Relaxed point defects in GeTi2O6 (P42/mnm)

Each is one defect in a periodic cell, named by the atoms that it adds and removes. Nearby atoms may have rearranged, and its site needn't be the most stable one. Unless it was free, the lattice is the bulk crystal's, which may come from another functional.

One O vacancy (Ge12O71Ti24, net moment 0.4 μB), relaxed in r2SCAN:
107
Lattice="-4.534 9.0679 0 -4.534 -4.534 -8.8065 -4.534 -18.1358 0" pbc="T T T"
Ge -13.538 -13.545 -8.773
O -12.188 -12.192 -8.8
O -10.424 -5.898 -8.806
O -5.829 -5.831 -8.768
Ge -9.067 -4.532 -8.801
O -7.689 -3.189 -8.795
Ge -9.066 0.002 -8.803
O -7.714 1.373 -8.794
Ti -11.188 -11.194 -7.527
O -8.173 -19.042 -7.377
O -9.919 -17.274 -7.385
Ti -11.296 -15.874 -7.352
O -8.202 -14.462 -7.386
O -9.972 -12.714 -7.376
Ti -6.794 -11.333 -7.354
O -8.24 -9.968 -7.38
O -9.971 -8.235 -7.379
O -5.411 -8.194 -7.381
Ti -11.336 -6.791 -7.355
Ti -6.819 -6.815 -7.425
O -8.197 -5.414 -7.38
O -9.945 -3.661 -7.386
Ti -6.801 -2.235 -7.351
O -8.195 -0.873 -7.385
O -5.31 -3.593 -7.326
O -8.12 3.747 -7.327
Ti -9.053 -13.6 -5.856
Ti -4.542 -9.055 -5.859
Ti -9.013 -9.008 -5.852
Ti -4.71 -4.717 -5.863
Ti -9.065 -4.533 -5.861
Ti -4.521 0.004 -5.852
O -7.678 -16.744 -5.822
O -10.425 -15.017 -5.829
O -7.682 -12.21 -5.823
O -10.609 -10.612 -5.821
O -5.941 -10.457 -5.831
O -7.692 -7.692 -5.82
O -5.971 -5.971 -5.82
O -10.464 -5.936 -5.83
O -7.654 -3.152 -5.833
O -5.939 -1.366 -5.831
O -7.677 1.407 -5.832
O -3.573 -5.373 -4.47
O -5.368 -3.578 -4.472
Ge -6.802 -15.874 -4.403
O -8.158 -14.502 -4.394
O -10.038 -12.689 -4.415
O -5.445 -12.688 -4.406
Ge -6.809 -11.334 -4.405
O -8.187 -9.993 -4.409
O -9.993 -8.186 -4.409
O -5.46 -8.153 -4.412
Ge -6.823 -6.818 -4.399
O -8.157 -5.46 -4.413
Ge -6.791 -2.261 -4.417
O -3.613 -0.975 -4.414
O -8.16 -0.912 -4.408
O -5.43 0.9 -4.397
Ge -6.786 2.27 -4.414
Ge -11.206 -11.216 -4.234
O -5.922 -15.003 -2.986
Ti -4.547 -13.595 -2.956
O -7.691 -12.196 -2.977
O -5.935 -10.457 -2.987
Ti -4.524 -9.083 -2.957
O -7.673 -7.674 -3
O -3.15 -7.652 -3
O -5.907 -5.907 -3.02
O -7.648 -3.155 -3
O -3.105 -3.108 -2.993
O -5.926 -1.395 -2.987
O -3.127 1.376 -2.977
O -5.924 3.139 -2.985
O -10.403 -10.406 -2.884
Ti -9.044 -9.049 -2.909
Ti -4.468 -4.472 -2.949
Ti -4.543 -0.014 -2.932
Ti -4.542 4.519 -2.932
Ti -6.796 -6.801 -1.561
Ti -6.801 -11.342 -1.46
Ti -2.276 -6.813 -1.46
O -3.645 -5.387 -1.451
O -5.387 -3.645 -1.451
Ti -6.813 -2.274 -1.462
Ti -2.265 2.257 -1.458
O -5.358 -17.223 -1.401
O -5.4 -12.732 -1.43
O -8.15 -9.896 -1.402
O -3.662 -9.936 -1.433
O -5.414 -8.183 -1.435
O -8.18 -5.415 -1.436
Ti -2.233 -2.236 -1.358
O -3.656 -0.873 -1.41
O -5.406 0.871 -1.426
O -3.661 3.659 -1.423
O -5.404 5.412 -1.411
O -5.844 -5.845 -0.088
O -5.887 -14.949 -0.004
Ge -4.525 -13.619 -0.006
O -3.175 -12.26 -0.008
O -5.876 -10.427 -0.004
Ge -4.547 -9.063 -0.005
O -3.196 -7.708 -0.01
Ge -4.504 -4.502 -0.013
O -3.201 -3.203 0
O -5.9 3.181 0.001
